Relaxed point defects in KYSiS4 (P21)

Each is one defect in a periodic cell, named by the atoms that it adds and removes. Nearby atoms may have rearranged, and its site needn't be the most stable one. Unless it was free, the lattice is the bulk crystal's, which may come from another functional.

P in place of one S atom (K8PS31Si8Y8, charge -1), relaxed in r2SCAN+rVV10:
56
Lattice="-3.7484 6.5712 -8.0879 -3.7484 -6.5712 -8.0879 -12.7327 0 -0.0293" pbc="T T T"
S -14.712 0.048 -13.988
S -8.373 0.03 -13.948
Si -13.31 -1.494 -13.594
Si -6.961 -1.507 -13.568
P -17.584 2.045 -12.795
S -11.327 2.144 -12.701
Y -10.138 -1.719 -12.549
Y -16.522 -1.621 -12.548
Y -13.91 1.569 -11.743
Y -7.363 1.555 -11.723
S -6.356 -1.219 -11.556
S -12.675 -1.148 -11.604
Si -17.025 1.767 -10.747
Si -10.664 1.79 -10.721
S -9.476 0.05 -10.488
S -15.618 -3.249 -10.358
S -15.794 0.025 -10.401
S -9.262 -3.246 -10.319
S -15.6 3.323 -10.285
S -9.252 3.328 -10.327
S -12.341 -4.787 -9.433
S -5.95 -4.792 -9.417
S -5.93 1.743 -9.362
S -12.327 1.784 -9.444
K -11.674 -1.59 -8.628
K -5.254 -1.583 -8.604
K -11.671 4.948 -8.628
K -5.269 4.919 -8.62
K -15.001 -4.92 -7.618
K -8.56 -4.894 -7.579
K -14.969 1.67 -7.601
K -8.583 1.688 -7.598
S -14.29 -1.469 -6.801
S -7.877 -1.463 -6.782
S -14.289 5.048 -6.789
S -7.899 5.059 -6.783
S -10.979 0.046 -5.897
S -4.625 0.043 -5.854
S -10.711 -3.223 -5.764
S -4.4 -3.238 -5.711
S -4.409 3.322 -5.716
S -10.784 3.355 -5.716
Si -9.55 -1.471 -5.518
Si -3.203 -1.499 -5.484
S -7.562 2.142 -4.61
S -13.929 2.166 -4.634
Y -12.782 -1.866 -4.489
Y -6.382 -1.738 -4.462
Y -10.111 1.549 -3.667
Y -3.723 1.558 -3.64
S -8.924 -1.135 -3.518
S -2.58 -1.135 -3.491
Si -13.285 1.787 -2.655
Si -6.931 1.791 -2.618
S -12.11 0.033 -2.443
S -5.735 0.053 -2.387

P in place of one S atom (K8PS31Si8Y8, charge +1), relaxed in r2SCAN+rVV10:
56
Lattice="-3.7484 6.5712 -8.0879 -3.7484 -6.5712 -8.0879 -12.7327 0 -0.0293" pbc="T T T"
S -14.809 0.073 -13.968
S -8.409 0.066 -13.932
Si -13.378 -1.456 -13.596
Si -7.011 -1.489 -13.601
S -11.269 2.149 -12.675
P -17.773 2.369 -12.688
Y -16.552 -1.78 -12.602
Y -10.21 -1.656 -12.555
Y -13.816 1.567 -11.728
Y -7.561 1.559 -11.695
S -6.381 -1.244 -11.588
S -12.741 -1.13 -11.597
Si -10.678 1.83 -10.667
S -15.869 0.05 -10.584
Si -17.03 1.813 -10.643
S -15.669 -3.255 -10.353
S -9.501 0.082 -10.43
S -15.557 3.323 -10.29
S -9.25 3.376 -10.309
S -9.376 -3.121 -10.247
S -5.981 -4.883 -9.439
S -12.379 -4.791 -9.419
S -12.338 1.831 -9.404
S -5.934 1.715 -9.318
K -11.687 -1.563 -8.66
K -5.263 -1.53 -8.636
K -11.664 5.021 -8.628
K -5.308 4.981 -8.627
K -15.037 -4.957 -7.672
K -8.542 -4.893 -7.567
K -14.975 1.664 -7.576
K -8.561 1.751 -7.564
S -14.172 -1.467 -6.798
S -7.775 -1.425 -6.779
S -14.325 5.101 -6.799
S -7.965 5.118 -6.778
S -4.523 -3.27 -5.97
S -10.891 0.071 -5.954
S -10.608 -3.227 -5.779
S -4.498 3.366 -5.788
S -10.787 3.346 -5.744
Si -3.122 -1.756 -5.6
Si -9.453 -1.442 -5.552
S -4.316 -0.045 -5.432
S -13.993 2.093 -4.648
S -7.542 2.166 -4.586
Y -12.489 -1.747 -4.546
Y -6.359 -1.707 -4.432
S -2.304 -2.463 -3.662
Y -10.092 1.581 -3.667
S -8.918 -1.121 -3.525
Y -3.806 1.939 -3.547
Si -13.317 1.775 -2.675
Si -6.954 1.829 -2.576
S -12.131 0.032 -2.47
S -5.672 0.152 -2.357

P in place of one S atom (K8PS31Si8Y8, charge +3), loosely relaxed in r2SCAN+rVV10:
56
Lattice="-3.7484 6.5712 -8.0879 -3.7484 -6.5712 -8.0879 -12.7327 0 -0.0293" pbc="T T T"
S -14.8 0.148 -13.986
S -8.355 0.008 -13.922
Si -6.942 -1.526 -13.564
Si -13.369 -1.418 -13.612
S -11.28 2.161 -12.726
Y -16.439 -1.651 -12.594
Y -10.199 -1.705 -12.56
P -17.384 2.736 -12.337
Y -13.772 1.574 -11.838
Y -7.65 1.508 -11.671
S -12.767 -1.114 -11.602
S -6.248 -1.109 -11.585
S -15.917 3.245 -10.8
Si -10.74 1.862 -10.694
S -15.762 -3.303 -10.454
S -15.773 0.01 -10.384
S -9.579 0.094 -10.447
Si -17.215 1.48 -10.433
S -9.252 -3.143 -10.287
S -9.275 3.364 -10.326
S -12.438 1.901 -9.472
S -5.982 -4.959 -9.41
S -12.297 -4.716 -9.407
S -6.097 1.582 -9.205
K -5.333 -1.797 -8.611
K -11.616 -1.584 -8.648
K -5.367 5.016 -8.56
K -11.651 5.057 -8.647
K -14.858 -4.957 -7.632
K -8.639 -4.793 -7.582
K -14.933 1.696 -7.535
K -8.623 1.858 -7.535
S -14.256 -1.569 -6.906
S -7.816 -1.453 -6.8
S -14.258 4.98 -6.764
S -7.964 5.166 -6.785
S -10.768 0.246 -6
S -4.447 -3.416 -5.914
S -10.794 -3.039 -5.712
S -4.397 3.315 -5.697
S -10.809 3.407 -5.745
Si -3.163 -1.8 -5.636
S -4.404 -0.119 -5.562
Si -9.469 -1.393 -5.54
Y -12.641 -1.104 -4.709
S -13.968 1.435 -4.598
S -7.497 2.184 -4.598
Y -6.403 -1.722 -4.461
S -2.359 -2.344 -3.589
Y -10.015 1.66 -3.631
S -8.899 -1.07 -3.527
Y -3.812 1.706 -3.547
Si -13.279 1.59 -2.583
Si -6.891 1.855 -2.588
S -5.694 0.104 -2.364
S -11.937 -0.023 -2.269

P in place of one S atom (K8PS31Si8Y8, charge +2, atomic moments summing to 0.6 μB), loosely relaxed in r2SCAN+rVV10:
56
Lattice="-3.7484 6.5712 -8.0879 -3.7484 -6.5712 -8.0879 -12.7327 0 -0.0293" pbc="T T T"
S -8.437 0.044 -13.953
S -14.819 0.086 -13.963
Si -7.007 -1.488 -13.63
Si -13.378 -1.441 -13.603
S -11.261 2.154 -12.679
Y -16.534 -1.784 -12.615
Y -10.227 -1.7 -12.573
P -17.8 2.373 -12.636
Y -7.673 1.458 -11.689
Y -13.807 1.557 -11.744
S -12.743 -1.132 -11.598
S -6.356 -1.134 -11.627
Si -10.701 1.85 -10.661
S -15.859 0.043 -10.565
Si -17.04 1.771 -10.584
S -15.654 -3.231 -10.351
S -9.557 0.066 -10.431
S -15.594 3.324 -10.372
S -9.341 -3.126 -10.26
S -9.24 3.365 -10.313
S -5.98 -4.863 -9.424
S -12.352 -4.781 -9.416
S -12.356 1.836 -9.403
S -5.98 1.679 -9.328
K -11.677 -1.592 -8.653
K -5.284 -1.571 -8.639
K -11.647 5.034 -8.631
K -5.352 4.979 -8.622
K -15 -4.97 -7.683
K -8.574 -4.874 -7.566
K -14.957 1.662 -7.574
K -8.563 1.768 -7.554
S -14.141 -1.521 -6.775
S -7.789 -1.442 -6.78
S -14.32 5.077 -6.822
S -7.967 5.129 -6.783
S -10.86 0.122 -5.963
S -4.497 -3.308 -5.939
S -10.662 -3.199 -5.75
S -4.473 3.352 -5.767
S -10.777 3.356 -5.743
Si -3.12 -1.773 -5.605
Si -9.459 -1.432 -5.548
S -4.305 -0.065 -5.463
S -13.975 2.069 -4.628
S -7.524 2.151 -4.593
Y -12.441 -1.567 -4.549
Y -6.373 -1.705 -4.431
S -2.271 -2.469 -3.668
Y -10.064 1.624 -3.649
S -8.936 -1.102 -3.522
Y -3.805 1.893 -3.541
Si -13.309 1.801 -2.644
Si -6.932 1.829 -2.578
S -12.11 0.062 -2.413
S -5.669 0.133 -2.367
